Relaxed crystal structures

Li2MgMnF6 (R3), relaxed in r2SCAN+U:
{"group": "R3", "cell": {"a": 5.104, "c": 13.912}, "sites": [["Li", "3a", 0, 0, 0.286], ["Li", "3a", 0, 0, 0.7807], ["Mg", "3a", 0, 0, -0.0111], ["Mn", "3a", 0, 0, 0.4942], ["F", "9b", 0.0187, 0.3471, 0.0575], ["F", "9b", 0.6248, 0.9737, 0.5619]]}

MgMn(HF2)2F2 (P21/c), relaxed in r2SCAN+U:
{"group": "P2_1/n", "cell": {"a": 5.536, "b": 5.556, "c": 7.653, "beta": 89.84}, "sites": [["Mn", "2a", 0, 0, 0], ["Mg", "2d", 0, 0, 0.5], ["H", "2c", 0, 0.5, 0], ["H", "2b", 0.5, 0, 0], ["F", "4e", 0.1551, 0.3704, -0.0246], ["F", "4e", -0.3712, 0.1554, 0.0248], ["F", "4e", 0.045, 0.0247, 0.2548]]}

NiMn(HF2)2F2 (P21/c), relaxed in r2SCAN+U:
{"group": "P2_1/n", "cell": {"a": 5.486, "b": 5.53, "c": 7.566, "beta": 89.6}, "sites": [["Mn", "2a", 0, 0, 0], ["Ni", "2d", 0, 0, 0.5], ["H", "2c", 0, 0.5, 0], ["H", "2b", 0.5, 0, 0], ["F", "4e", 0.1506, 0.3695, -0.0402], ["F", "4e", -0.3717, 0.151, 0.041], ["F", "4e", 0.0759, 0.0427, 0.2541]]}

MgMn(HF2)2F2 (P4/mnc), relaxed in PBE0:
{"group": "P4/mnc", "cell": {"a": 5.611, "c": 7.73}, "sites": [["Mg", "2a", 0, 0, 0], ["Mn", "2b", 0, 0, 0.5], ["H", "4c", 0, 0.5, 0], ["F", "4e", 0, 0, 0.2457], ["F", "8h", 0.1292, 0.3453, 0]]}

K2NaMnF6 (P4/mnc), relaxed in r2SCAN+U:
{"group": "P4/mnc", "cell": {"a": 5.733, "c": 8.639}, "sites": [["K", "4d", 0, 0.5, 0.25], ["Na", "2a", 0, 0, 0], ["Mn", "2b", 0, 0, 0.5], ["F", "4e", 0, 0, 0.2579], ["F", "8h", 0.2389, 0.306, 0]]}

CuMn(HF2)2F2 (P21/c), relaxed in r2SCAN+U:
{"group": "P2_1/n", "cell": {"a": 5.57, "b": 5.605, "c": 7.544, "beta": 89.22}, "sites": [["Mn", "2a", 0, 0, 0], ["Cu", "2d", 0, 0, 0.5], ["H", "2c", 0, 0.5, 0], ["H", "2b", 0.5, 0, 0], ["F", "4e", 0.1406, 0.3577, -0.0288], ["F", "4e", -0.3588, 0.1394, 0.0318], ["F", "4e", 0.0535, 0.028, 0.26]]}
